Relaxed structures: Amm2 BaTiO3(010) on Pm-3m SrTiO3(100)

2 cells of BaTiO3(010) on 3 of SrTiO3(100), with [100] along [010]; the film is strained by +3.0% and −1.8% in the plane and +0.8% along its normal. The learned potential PET-MAD placed the film on the substrate, for up to three pairs of terminations. DFT then relaxed up to 6 Å on each side of the interface, with the rest of the substrate held and the rest of the film rigid, and the same atoms of each slab alone.

The interface (14 Ba, 87 O, 15 Sr and 29 Ti atoms), relaxed in r2SCAN+rVV10:
145
Lattice="3.902 0 0 0 11.7059 0 0 0 53.76" pbc="T T F"
O 1.948 1.948 7.342
O 1.948 5.85 7.342
O 1.948 9.752 7.342
Sr 0.004 0.002 7.551
Sr 0.004 3.904 7.551
Sr 0.004 7.806 7.551
Ti 1.952 1.952 9.243
Ti 1.952 5.854 9.243
Ti 1.952 9.756 9.243
O 3.901 1.949 9.288
O 1.95 3.9 9.287
O 3.901 5.851 9.288
O 1.95 7.802 9.287
O 3.901 9.753 9.288
O 1.95 11.704 9.287
Sr 0.002 0.001 11.296
O 1.95 1.949 11.254
Sr 0.002 3.903 11.296
O 1.95 5.851 11.254
Sr 0.002 7.805 11.296
O 1.95 9.753 11.254
O 1.951 0 13.189
O 0 1.951 13.189
Ti 1.951 1.951 13.189
O 1.951 3.902 13.189
O 0 5.853 13.189
Ti 1.951 5.853 13.189
O 1.951 7.804 13.189
O 0 9.755 13.189
Ti 1.951 9.755 13.189
Sr 0 0 15.14
O 1.951 1.951 15.14
Sr 0 3.902 15.14
O 1.951 5.853 15.14
Sr 0 7.804 15.14
O 1.951 9.755 15.14
O 1.951 0 17.091
O 0 1.951 17.091
Ti 1.951 1.951 17.091
O 1.951 3.902 17.091
O 0 5.853 17.091
Ti 1.951 5.853 17.091
O 1.951 7.804 17.091
O 0 9.755 17.091
Ti 1.951 9.755 17.091
Sr 0 0 19.042
O 1.951 1.951 19.042
Sr 0 3.902 19.042
O 1.951 5.853 19.042
Sr 0 7.804 19.042
O 1.951 9.755 19.042
Ti 1.931 1.945 20.925
O 1.959 11.699 20.947
O 0.005 1.954 20.97
O 1.957 3.887 21.039
O 0.007 5.848 20.988
Ti 1.939 5.886 21.024
O 1.96 7.817 20.973
Ti 1.941 9.745 21.005
O 0.008 9.758 21.01
O 1.954 1.792 22.895
Sr 3.888 3.993 22.918
O 1.962 5.952 22.943
O 1.965 9.788 22.982
Sr 3.892 11.606 22.957
Sr 3.886 7.77 23.071
O 1.963 3.902 24.582
Ti 1.931 1.989 24.657
O 0.022 9.86 24.848
O 0.029 5.894 24.907
O 0.013 2.03 24.96
Ti 1.879 5.706 24.977
Ti 1.929 9.627 24.954
O 1.971 0.19 25.107
O 1.969 7.816 25.052
O 1.968 10.063 26.833
O 1.952 5.329 26.876
Ba 0.01 0.157 26.985
Ba 0.007 6.726 27.816
O 3.882 3.697 28.054
Ti 2.018 3.949 28.214
O 0.014 9.37 28.462
Ti 1.957 9.553 28.553
O 1.948 2.251 29.422
O 1.969 7.893 29.535
O 1.978 5.106 29.56
O 1.959 11.019 29.579
Ti 1.976 1.014 30.77
O 3.901 0.764 30.946
Ba 0.021 3.711 30.981
O 0.029 6.529 31
Ti 1.938 6.716 31.012
Ba 0.008 9.678 31.13
O 1.959 2.196 32.267
O 1.967 8.001 32.335
O 1.968 5.107 32.46
O 1.96 10.91 32.485
Ba 0.011 0.818 33.836
O 0.011 3.612 33.835
Ti 1.963 3.852 33.836
Ba 0.011 6.67 33.836
O 0.011 9.465 33.835
Ti 1.963 9.705 33.836
O 1.963 5.053 35.228
O 1.963 10.906 35.228
O 1.962 2.129 35.298
O 1.962 7.982 35.298
O 0.011 0.685 36.69
Ti 1.963 0.925 36.692
Ba 0.011 3.744 36.692
O 0.011 6.538 36.69
Ti 1.963 6.778 36.692
Ba 0.011 9.597 36.692
O 1.963 2.127 38.083
O 1.963 7.98 38.083
O 1.962 5.055 38.153
O 1.962 10.908 38.153
Ba 0.011 0.818 39.547
O 0.011 3.612 39.546
Ti 1.963 3.852 39.547
Ba 0.011 6.67 39.547
O 0.011 9.465 39.546
Ti 1.963 9.705 39.547
O 1.963 5.053 40.938
O 1.963 10.906 40.938
O 1.962 2.129 41.009
O 1.962 7.982 41.009
O 0.011 0.688 42.417
Ti 1.964 0.917 42.422
Ba 0.012 3.724 42.377
O 0.011 6.541 42.417
Ti 1.964 6.77 42.422
Ba 0.012 9.577 42.377
O 1.962 2.095 43.838
O 1.962 5.093 43.781
O 1.962 7.948 43.838
O 1.962 10.946 43.781
Ti 1.965 4.007 45.23
Ti 1.965 9.86 45.23
Ba 0.013 0.828 45.317
O 0.011 3.535 45.32
Ba 0.013 6.681 45.317
O 0.011 9.388 45.32
O 1.963 5.266 46.416
O 1.963 11.118 46.416

The strained slab of Amm2 BaTiO3(010) alone (14 Ba, 42 O and 14 Ti atoms), relaxed in r2SCAN+rVV10:
70
Lattice="3.902 0 0 0 11.7059 0 0 0 33.6" pbc="T T F"
O 1.964 5.257 7.079
O 1.964 11.109 7.08
Ba 0.013 0.837 8.17
O 0.014 3.55 8.197
Ba 0.013 6.69 8.17
O 0.013 9.403 8.198
Ti 1.964 4.009 8.275
Ti 1.964 9.861 8.277
O 1.965 2.1 9.634
O 1.964 7.953 9.634
O 1.965 5.103 9.721
O 1.964 10.956 9.722
O 0.013 0.7 11.067
Ti 1.963 0.926 11.06
Ba 0.013 3.734 11.111
O 0.015 6.553 11.066
Ti 1.961 6.779 11.06
Ba 0.013 9.587 11.112
O 1.964 2.164 12.444
O 1.964 8.017 12.444
O 1.964 5.083 12.579
O 1.964 10.936 12.579
Ba 0.013 0.818 13.947
O 0.013 3.613 13.945
Ti 1.964 3.853 13.947
Ba 0.013 6.672 13.947
O 0.013 9.466 13.945
Ti 1.964 9.706 13.947
O 1.965 5.054 15.338
O 1.965 10.908 15.338
O 1.963 2.13 15.408
O 1.963 7.983 15.408
O 0.013 0.686 16.801
Ti 1.964 0.926 16.802
Ba 0.013 3.745 16.802
O 0.013 6.539 16.801
Ti 1.964 6.779 16.802
Ba 0.013 9.598 16.802
O 1.965 2.128 18.193
O 1.965 7.981 18.193
O 1.963 5.056 18.264
O 1.963 10.909 18.264
Ba 0.013 0.818 19.657
O 0.013 3.613 19.656
Ti 1.964 3.853 19.657
Ba 0.013 6.672 19.657
O 0.013 9.466 19.656
Ti 1.964 9.706 19.657
O 1.965 5.054 21.049
O 1.965 10.908 21.049
O 1.963 2.13 21.119
O 1.963 7.983 21.119
O 0.012 0.689 22.527
Ti 1.966 0.918 22.533
Ba 0.014 3.725 22.488
O 0.012 6.542 22.527
Ti 1.966 6.771 22.533
Ba 0.014 9.578 22.488
O 1.964 2.096 23.948
O 1.963 5.094 23.891
O 1.964 7.949 23.948
O 1.963 10.947 23.891
Ti 1.966 4.008 25.34
Ti 1.966 9.861 25.34
Ba 0.015 0.829 25.427
O 0.012 3.536 25.43
Ba 0.015 6.682 25.427
O 0.012 9.389 25.43
O 1.965 5.267 26.526
O 1.965 11.12 26.526

The interface (14 Ba, 87 O, 15 Sr and 29 Ti atoms), relaxed in r2SCAN+rVV10:
145
Lattice="3.902 0 0 0 11.7059 0 0 0 53.76" pbc="T T F"
O 1.989 0.035 7.296
O 0.046 1.98 7.303
O 1.989 3.937 7.296
O 0.046 5.881 7.303
O 1.989 7.839 7.296
O 0.046 9.783 7.303
Ti 1.89 1.905 7.39
Ti 1.89 5.806 7.39
Ti 1.89 9.708 7.39
Sr 3.867 3.886 9.13
Sr 3.867 7.787 9.13
Sr 3.867 11.69 9.13
O 1.97 1.957 9.231
O 1.97 5.859 9.231
O 1.97 9.761 9.231
O 1.979 0.001 11.182
Ti 1.908 1.948 11.199
O 0.022 1.952 11.181
O 1.979 3.902 11.182
Ti 1.908 5.85 11.199
O 0.022 5.854 11.181
O 1.979 7.804 11.182
O 0.022 9.756 11.181
Ti 1.908 9.752 11.199
Sr 0 0 13.12
O 1.951 1.951 13.12
Sr 0 3.902 13.12
O 1.951 5.853 13.12
Sr 0 7.804 13.12
O 1.951 9.755 13.12
O 1.951 0 15.072
O 0 1.951 15.072
Ti 1.951 1.951 15.072
O 1.951 3.902 15.072
O 0 5.853 15.072
Ti 1.951 5.853 15.072
O 1.951 7.804 15.072
O 0 9.755 15.072
Ti 1.951 9.755 15.072
Sr 0 0 17.023
O 1.951 1.951 17.023
Sr 0 3.902 17.023
O 1.951 5.853 17.023
Sr 0 7.804 17.023
O 1.951 9.755 17.023
O 1.951 0 18.973
O 0 1.951 18.973
Ti 1.951 1.951 18.973
O 1.951 3.902 18.973
O 0 5.853 18.973
Ti 1.951 5.853 18.973
O 1.951 7.804 18.973
O 0 9.755 18.973
Ti 1.951 9.755 18.973
Sr 0 0 20.853
O 1.951 1.954 20.865
Sr 0 3.919 20.869
O 1.951 5.902 20.948
Sr 0 7.785 20.906
O 1.952 9.689 20.949
O 0.001 1.941 22.77
Ti 1.952 1.95 22.84
O 1.952 3.898 22.805
O 1.952 11.693 22.753
O 0.001 5.856 22.928
O 0.001 9.749 22.93
Ti 1.951 9.774 22.938
Ti 1.951 5.823 22.983
O 1.952 7.808 23.049
Sr 0.001 0.082 24.531
Sr 0.001 3.78 24.603
O 1.952 1.886 24.696
Sr 0 7.814 24.68
O 1.952 5.651 24.922
O 1.953 10.01 24.921
O 0.005 2.924 26.982
O 0.006 8.515 27.002
Ba 1.956 10.094 27.749
Ba 1.957 4.399 27.973
O 1.957 1.214 28.09
Ti 0.006 1.653 28.214
O 1.957 7.071 28.295
Ti 0.007 7.409 28.384
O 0.006 11.469 29.448
O 0.006 5.604 29.517
O 0.007 2.751 29.63
O 0.007 8.624 29.685
Ti 0.006 10.331 30.891
Ba 1.957 1.381 31.012
O 1.957 4.218 30.971
Ti 0.007 4.425 30.972
O 1.958 10.1 30.973
Ba 1.958 7.278 31.088
O 0.007 5.674 32.338
O 0.007 11.56 32.311
O 0.007 2.764 32.479
O 0.007 8.597 32.498
O 1.958 1.283 33.849
O 1.958 7.136 33.849
Ti 0.007 1.523 33.85
Ba 1.958 4.342 33.85
Ti 0.007 7.376 33.85
Ba 1.958 10.195 33.85
O 0.007 2.725 35.242
O 0.007 8.578 35.242
O 0.006 5.653 35.312
O 0.006 11.506 35.312
Ba 1.958 1.415 36.706
O 1.958 4.21 36.704
Ti 0.007 4.45 36.706
Ba 1.958 7.268 36.706
O 1.958 10.063 36.704
Ti 0.007 10.303 36.706
O 0.007 5.651 38.097
O 0.007 11.504 38.097
O 0.006 2.727 38.167
O 0.006 8.58 38.167
O 1.958 1.283 39.56
Ti 0.007 1.523 39.561
Ba 1.958 4.342 39.561
O 1.958 7.136 39.56
Ti 0.007 7.376 39.561
Ba 1.958 10.195 39.561
O 0.007 2.725 40.952
O 0.006 5.653 41.023
O 0.007 8.578 40.952
O 0.006 11.506 41.023
Ba 1.959 1.396 42.392
O 1.957 4.213 42.431
Ti 0.009 4.441 42.436
Ba 1.959 7.249 42.392
O 1.957 10.066 42.431
Ti 0.009 10.294 42.436
O 0.006 2.764 43.795
O 0.006 8.617 43.795
O 0.006 5.619 43.852
O 0.006 11.472 43.852
Ti 0.009 1.679 45.244
Ti 0.009 7.532 45.244
O 1.957 1.206 45.334
Ba 1.96 4.353 45.331
O 1.957 7.059 45.334
Ba 1.96 10.206 45.331
O 0.007 2.937 46.43
O 0.007 8.79 46.43
